Relaxed crystal structures

LaBi5O9 (Cm), relaxed in r2SCAN+rVV10:
{"group": "Cm", "cell": {"a": 18.473, "b": 3.961, "c": 6.846, "beta": 98.03}, "sites": [["La", "2a", 0, 0, 0], ["Bi", "2a", 0.1599, 0, 0.4016], ["Bi", "2a", 0.3272, 0, 0.0728], ["Bi", "2a", 0.4803, 0, 0.4946], ["Bi", "2a", 0.6643, 0, 0.8846], ["Bi", "2a", 0.8245, 0, 0.6166], ["O", "2a", 0.0476, 0, 0.3578], ["O", "2a", 0.1445, 0, 0.057], ["O", "2a", 0.2649, 0, 0.7663], ["O", "2a", 0.3588, 0, 0.4563], ["O", "2a", 0.4444, 0, 0.1355], ["O", "2a", 0.5501, 0, 0.8433], ["O", "2a", 0.6513, 0, 0.5548], ["O", "2a", 0.8562, 0, 0.9504], ["O", "2a", 0.9434, 0, 0.651]]}

Bi7CoAl4O18 (P1), relaxed in r2SCAN+rVV10:
{"group": "P1", "cell": {"a": 5.27, "b": 5.806, "c": 14.389, "alpha": 79.51, "beta": 89.95, "gamma": 63.65}, "sites": [["Bi", "1a", 0, 0, 0], ["Bi", "1a", 0, 0.0063, 0.458], ["Bi", "1a", 0.2892, 0.3205, 0.7762], ["Bi", "1a", 0.3539, 0.343, 0.3075], ["Bi", "1a", 0.6561, 0.6701, 0.8896], ["Bi", "1a", 0.6706, 0.5993, 0.634], ["Bi", "1a", 0.7142, 0.6426, 0.1484], ["Co", "1a", 0.6907, 0.6327, 0.3798], ["Al", "1a", 0.0074, 0.9632, 0.2207], ["Al", "1a", 0.0439, 0.9248, 0.6874], ["Al", "1a", 0.3483, 0.2681, 0.0487], ["Al", "1a", 0.3919, 0.2337, 0.5397], ["O", "1a", 0.0786, 0.3512, 0.4466], ["O", "1a", 0.0834, 0.3697, 0.9365], ["O", "1a", 0.1349, 0.1082, 0.1172], ["O", "1a", 0.1664, 0.5629, 0.1032], ["O", "1a", 0.2752, 0.9888, 0.5984], ["O", "1a", 0.2917, 0.4594, 0.6182], ["O", "1a", 0.3854, 0.7232, 0.272], ["O", "1a", 0.3965, 0.6636, 0.7545], ["O", "1a", 0.5015, 0.9108, 0.0014], ["O", "1a", 0.5579, 0.3671, 0.4385], ["O", "1a", 0.5639, 0.8974, 0.4362], ["O", "1a", 0.5761, 0.3703, 0.9709], ["O", "1a", 0.6922, 0.0404, 0.1331], ["O", "1a", 0.7666, 0.0211, 0.5903], ["O", "1a", 0.8748, 0.2003, 0.2926], ["O", "1a", 0.9118, 0.6859, 0.7455], ["O", "1a", 0.9218, 0.692, 0.2798], ["O", "1a", 0.941, 0.1959, 0.7458]]}

Bi2CoAlO6 (R3), relaxed in r2SCAN+rVV10:
{"group": "R3", "cell": {"a": 5.361, "c": 13.14}, "sites": [["Bi", "3a", 0, 0, 0], ["Bi", "3a", 0, 0, 0.4983], ["Al", "3a", 0, 0, 0.2298], ["Co", "3a", 0, 0, 0.7255], ["O", "9b", 0.4552, 0.0103, 0.9683], ["O", "9b", 0.9863, 0.5444, 0.4682]]}

Bi7CoO6(BO3)4 (P1), relaxed in r2SCAN+rVV10:
{"group": "P1", "cell": {"a": 5.542, "b": 9.657, "c": 9.886, "alpha": 113.11, "beta": 98.05, "gamma": 106.59}, "sites": [["Bi", "1a", 0, 0, 0], ["Bi", "1a", 0.0794, 0.6003, 0.6108], ["Bi", "1a", 0.1638, 0.2831, 0.7311], ["Bi", "1a", 0.3939, 0.7092, 0.0812], ["Bi", "1a", 0.5384, 0.102, 0.3475], ["Bi", "1a", 0.6322, 0.7953, 0.4864], ["Bi", "1a", 0.7338, 0.3825, 0.092], ["Co", "1a", 0.8138, 0.5955, 0.9123], ["B", "1a", 0.1465, 0.9471, 0.7154], ["B", "1a", 0.563, 0.4474, 0.3615], ["B", "1a", 0.7474, 0.0972, 0.7746], ["B", "1a", 0.9822, 0.3043, 0.3353], ["O", "1a", 0.0064, 0.3331, 0.4868], ["O", "1a", 0.0238, 0.5343, 0.7928], ["O", "1a", 0.0463, 0.4317, 0.3021], ["O", "1a", 0.0523, 0.8671, 0.5558], ["O", "1a", 0.091, 0.8519, 0.7905], ["O", "1a", 0.2665, 0.1108, 0.7989], ["O", "1a", 0.2943, 0.9217, 0.1216], ["O", "1a", 0.4498, 0.2835, 0.2769], ["O", "1a", 0.5058, 0.454, 0.9227], ["O", "1a", 0.6034, 0.5447, 0.2868], ["O", "1a", 0.6328, 0.871, 0.3142], ["O", "1a", 0.6644, 0.526, 0.522], ["O", "1a", 0.6736, 0.9762, 0.8138], ["O", "1a", 0.7177, 0.0658, 0.6222], ["O", "1a", 0.7232, 0.7712, 0.9577], ["O", "1a", 0.8364, 0.143, 0.2288], ["O", "1a", 0.9098, 0.259, 0.8793], ["O", "1a", 0.9859, 0.5993, 0.0984]]}

Bi7AlO6(BO3)4 (P-3), no spin, relaxed in r2SCAN+rVV10:
{"group": "P-3", "cell": {"a": 8.947, "c": 6.139}, "sites": [["Bi", "1a", 0, 0, 0], ["Bi", "6g", 0.0166, 0.3916, 0.2626], ["Al", "1b", 0, 0, 0.5], ["B", "2d", "1/3", "2/3", 0.0117], ["B", "2d", "1/3", "2/3", 0.5102], ["O", "6g", 0.0199, 0.1714, 0.2951], ["O", "6g", 0.2367, 0.4897, 0.5081], ["O", "6g", 0.2432, 0.4876, 0.0155]]}

Sr5Bi6NiO12Br6 (Amm2), relaxed in r2SCAN+rVV10:
{"group": "Amm2", "cell": {"a": 5.576, "b": 16.948, "c": 12.911}, "sites": [["Ni", "2a", 0, 0, 0.0101], ["Sr", "2b", 0.5, 0, 0.8778], ["Sr", "4d", 0, 0.3311, 0.1055], ["Sr", "4e", 0.5, 0.3316, 0.8981], ["Bi", "4d", 0, 0.1682, 0.9174], ["Bi", "4e", 0.5, 0.1532, 0.0834], ["Bi", "2a", 0, 0, 0.4164], ["Bi", "2b", 0.5, 0, 0.5773], ["Br", "2b", 0.5, 0, 0.2586], ["Br", "4d", 0, 0.1725, 0.2606], ["Br", "4e", 0.5, 0.3316, 0.246], ["Br", "2a", 0, 0, 0.7447], ["O", "8f", 0.2351, 0.0789, -0.0066], ["O", "8f", 0.2551, 0.2364, 0.0055], ["O", "8f", 0.2488, 0.4203, 0.0002]]}

Sr5Bi6NiO12Br6 (Amm2), relaxed in r2SCAN+rVV10:
{"group": "Amm2", "cell": {"a": 16.728, "b": 5.609, "c": 12.941}, "sites": [["Ni", "2a", 0, 0, 0.0082], ["Bi", "2a", 0, 0, 0.4105], ["Bi", "4c", 0.1674, 0, 0.9205], ["Bi", "4c", 0.3367, 0, 0.0794], ["Bi", "2b", 0.5, 0, 0.5742], ["Sr", "4c", 0.1597, 0, 0.6127], ["Sr", "4c", 0.3263, 0, 0.394], ["Sr", "2b", 0.5, 0, 0.8884], ["O", "8f", 0.0773, 0.238, -0.0012], ["O", "8f", 0.2468, 0.235, 0.0047], ["O", "8f", 0.4157, 0.2515, 0.9979], ["Br", "2a", 0, 0, 0.7456], ["Br", "4c", 0.1692, 0, 0.2533], ["Br", "4c", 0.3329, 0, 0.7544], ["Br", "2b", 0.5, 0, 0.2613]]}

Sr5Bi6NiO12Br6 (Amm2), relaxed in r2SCAN+rVV10:
{"group": "Amm2", "cell": {"a": 16.788, "b": 5.679, "c": 12.936}, "sites": [["Ni", "2a", 0, 0, -0.0088], ["Bi", "2a", 0, 0, 0.3915], ["Bi", "4c", 0.1588, 0, 0.5688], ["Bi", "4c", 0.3383, 0, 0.4265], ["Bi", "2b", 0.5, 0, 0.9319], ["Sr", "4c", 0.1747, 0, 0.8838], ["Sr", "4c", 0.3258, 0, 0.1099], ["Sr", "2b", 0.5, 0, 0.6166], ["O", "8f", 0.08, 0.2599, 0.9789], ["O", "8f", 0.2481, 0.2685, -0.0008], ["O", "8f", 0.4161, 0.2478, 0.0076], ["Br", "2a", 0, 0, 0.7677], ["Br", "4c", 0.1708, 0, 0.2461], ["Br", "4c", 0.3345, 0, 0.7471], ["Br", "2b", 0.5, 0, 0.2429]]}

Ca5Bi6NiO12Cl6 (Amm2), relaxed in r2SCAN:
{"group": "Amm2", "cell": {"a": 16.392, "b": 5.485, "c": 12.336}, "sites": [["Ni", "2a", 0, 0, -0.0009], ["Bi", "2a", 0, 0, 0.3914], ["Bi", "4c", 0.1724, 0, 0.9081], ["Bi", "4c", 0.3357, 0, 0.0881], ["Bi", "2b", 0.5, 0, 0.5838], ["Ca", "4c", 0.1552, 0, 0.5965], ["Ca", "4c", 0.3298, 0, 0.4037], ["Ca", "2b", 0.5, 0, 0.8985], ["O", "8f", 0.0786, 0.242, 0.9878], ["O", "8f", 0.2468, 0.2416, 0.005], ["O", "8f", 0.4158, 0.251, 0.9999], ["Cl", "2a", 0, 0, 0.7261], ["Cl", "4c", 0.1796, 0, 0.2554], ["Cl", "4c", 0.3402, 0, 0.7674], ["Cl", "2b", 0.5, 0, 0.2737]]}

Sr5Bi6NiO12Cl6 (Amm2), relaxed in r2SCAN+rVV10:
{"group": "Amm2", "cell": {"a": 16.556, "b": 5.546, "c": 12.514}, "sites": [["Ni", "2a", 0, 0, 0.0083], ["Bi", "2a", 0, 0, 0.4051], ["Bi", "4c", 0.1684, 0, 0.9179], ["Bi", "4c", 0.3372, 0, 0.0831], ["Bi", "2b", 0.5, 0, 0.577], ["Sr", "4c", 0.1589, 0, 0.6199], ["Sr", "4c", 0.3264, 0, 0.3878], ["Sr", "2b", 0.5, 0, 0.8812], ["O", "8f", 0.0777, 0.2398, 0.9979], ["O", "8f", 0.2471, 0.2363, 0.0059], ["O", "8f", 0.4158, 0.2514, 0.9977], ["Cl", "2a", 0, 0, 0.7442], ["Cl", "4c", 0.1723, 0, 0.254], ["Cl", "4c", 0.333, 0, 0.7586], ["Cl", "2b", 0.5, 0, 0.266]]}

Ca5Bi6NiO12Cl6 (Pm), relaxed in r2SCAN:
{"group": "Pm", "cell": {"a": 5.513, "b": 16.39, "c": 6.605, "beta": 109.76}, "sites": [["Ni", "1a", -0.0278, 0, -0.0204], ["Bi", "1a", 0.3893, 0, 0.7679], ["Bi", "2c", 0.9103, 0.174, 0.8071], ["Bi", "2c", 0.0766, 0.3347, 0.1742], ["Bi", "1b", 0.5769, 0.5, 0.172], ["Ca", "2c", 0.5531, 0.1531, 0.1769], ["Ca", "2c", 0.4305, 0.3314, 0.8103], ["Ca", "1b", 0.93, 0.5, 0.8044], ["O", "2c", 0.2067, 0.0785, 0.9628], ["O", "2c", 0.7206, 0.0783, 0.9544], ["O", "2c", 0.2355, 0.2478, -0.0063], ["O", "2c", 0.7634, 0.245, 0.0157], ["O", "2c", 0.2627, 0.416, 0.0054], ["O", "2c", 0.7593, 0.4155, 0.0035], ["Cl", "1a", 0.7135, 0, 0.4346], ["Cl", "2c", 0.2996, 0.1816, 0.5102], ["Cl", "2c", 0.771, 0.3441, 0.5392], ["Cl", "1b", 0.2787, 0.5, 0.5487]]}

Ca5Bi6NiO12Cl6 (Amm2), no spin, relaxed in r2SCAN+rVV10:
{"group": "Amm2", "cell": {"a": 16.338, "b": 5.461, "c": 12.085}, "sites": [["Ni", "2a", 0, 0, 0.0061], ["Bi", "2a", 0, 0, 0.3947], ["Bi", "4c", 0.1708, 0, 0.9096], ["Bi", "4c", 0.3363, 0, 0.0894], ["Bi", "2b", 0.5, 0, 0.5836], ["Ca", "4c", 0.1572, 0, 0.6028], ["Ca", "4c", 0.3288, 0, 0.4012], ["Ca", "2b", 0.5, 0, 0.8948], ["O", "8f", 0.0788, 0.2422, 0.9935], ["O", "8f", 0.2471, 0.2423, 0.0059], ["O", "8f", 0.4159, 0.2508, 0.9979], ["Cl", "2a", 0, 0, 0.7315], ["Cl", "4c", 0.1774, 0, 0.2547], ["Cl", "4c", 0.3376, 0, 0.7637], ["Cl", "2b", 0.5, 0, 0.2703]]}

Ca5Bi6NiO12Cl6 (Amm2), relaxed in r2SCAN+rVV10:
{"group": "Amm2", "cell": {"a": 16.338, "b": 5.461, "c": 12.085}, "sites": [["Ni", "2a", 0, 0, 0.0062], ["Bi", "2a", 0, 0, 0.3948], ["Bi", "4c", 0.1708, 0, 0.9096], ["Bi", "4c", 0.3363, 0, 0.0894], ["Bi", "2b", 0.5, 0, 0.5836], ["Ca", "4c", 0.1573, 0, 0.6029], ["Ca", "4c", 0.3288, 0, 0.4013], ["Ca", "2b", 0.5, 0, 0.8948], ["O", "8f", 0.0788, 0.2422, 0.9936], ["O", "8f", 0.2471, 0.2423, 0.0059], ["O", "8f", 0.4159, 0.2509, 0.9979], ["Cl", "2a", 0, 0, 0.7316], ["Cl", "4c", 0.1774, 0, 0.2548], ["Cl", "4c", 0.3375, 0, 0.7638], ["Cl", "2b", 0.5, 0, 0.2703]]}

Ca5Bi6NiO12Cl6 (Pm), relaxed in r2SCAN+rVV10:
{"group": "Pm", "cell": {"a": 7.647, "b": 11.908, "c": 6.587, "beta": 107.17}, "sites": [["Ni", "1a", 0.5045, 0, 0.013], ["Ca", "2c", 0.5421, 0.3277, 0.1736], ["Ca", "2c", 0.7054, 0.1666, 0.8067], ["Ca", "1b", 0.7081, 0.5, 0.8218], ["Bi", "1a", 0.0289, 0, 0.1838], ["Bi", "2c", 0.0431, 0.3311, 0.1751], ["Bi", "2c", 0.203, 0.1632, 0.808], ["Bi", "1b", 0.2094, 0.5, 0.8136], ["O", "2c", 1.0173, 0.1593, 0.0139], ["O", "1b", 1.0267, 0.5, 0.0212], ["O", "1a", 0.2542, 0, 0.984], ["O", "2c", 0.2275, 0.3289, 0.9676], ["O", "2c", 0.4862, 0.157, -0.0151], ["O", "1b", 0.4835, 0.5, -0.0137], ["O", "1a", 0.747, 0, 1.0011], ["O", "2c", 0.7656, 0.3312, 1.0064], ["Cl", "2c", 0.4014, 0.1846, 0.4497], ["Cl", "1b", 0.4165, 0.5, 0.4401], ["Cl", "1a", 0.8478, 0, 0.5611], ["Cl", "2c", 0.8384, 0.3344, 0.5498]]}

Ca5Bi6NiO12Cl6 (Pm), relaxed in r2SCAN+rVV10:
{"group": "Pm", "cell": {"a": 5.532, "b": 16.378, "c": 6.404, "beta": 110.28}, "sites": [["Ni", "1a", 0.9806, 0, 0.9963], ["Bi", "1a", 0.3944, 0, 0.7746], ["Bi", "2c", 0.914, 0.1713, 0.8086], ["Bi", "2c", 0.0825, 0.3312, 0.1872], ["Bi", "1b", 0.9319, 0.5, 0.8335], ["Ca", "2c", 0.5613, 0.1552, 0.1908], ["Ca", "2c", 0.4367, 0.3325, 0.8168], ["Ca", "1b", 0.5768, 0.5, 0.2044], ["O", "2c", 0.213, 0.0786, 0.9766], ["O", "2c", 0.7288, 0.0784, 0.9676], ["O", "2c", 0.2386, 0.2473, 0.9954], ["O", "2c", 0.7667, 0.2451, 0.0182], ["O", "2c", 0.2449, 0.4155, 0.0032], ["O", "2c", 0.7699, 0.4157, 0.0185], ["Cl", "1a", 0.722, 0, 0.448], ["Cl", "2c", 0.2923, 0.1757, 0.5154], ["Cl", "2c", 0.7247, 0.3368, 0.4979], ["Cl", "1b", 0.2914, 0.5, 0.5241]]}
